Relaxed point defects in MnCuTi2 (P4/mmm)

Each is one defect in a periodic cell, named by the atoms that it adds and removes. Nearby atoms may have rearranged, and its site needn't be the most stable one. Unless it was free, the lattice is the bulk crystal's, which may come from another functional.

One interstitial H atom (Cu4HMn4Ti8), relaxed in r2SCAN with the lattice free:
17
Lattice="6.0234 0 0 6.0234 6.0945 0 -15.0585 -15.2363 5.9918" pbc="T T T"
Mn 0.003 -0.019 0.064
Mn 3.014 -0.001 0.068
Mn 3.014 3.028 0.068
Mn 6.026 3.046 0.064
Ti 1.523 -1.534 1.437
Ti 4.506 -1.534 1.437
Ti 1.5 1.513 1.493
Ti 4.528 1.513 1.493
Cu -6.021 -6.286 3.062
Cu -3.009 -6.11 3.062
H 0.003 -4.581 3.062
Cu -3.009 -3.052 3.062
Cu 0.003 -2.876 3.062
Ti -10.547 -10.676 4.631
Ti -7.518 -10.676 4.631
Ti -4.5 -7.628 4.687
Ti -1.518 -7.628 4.687
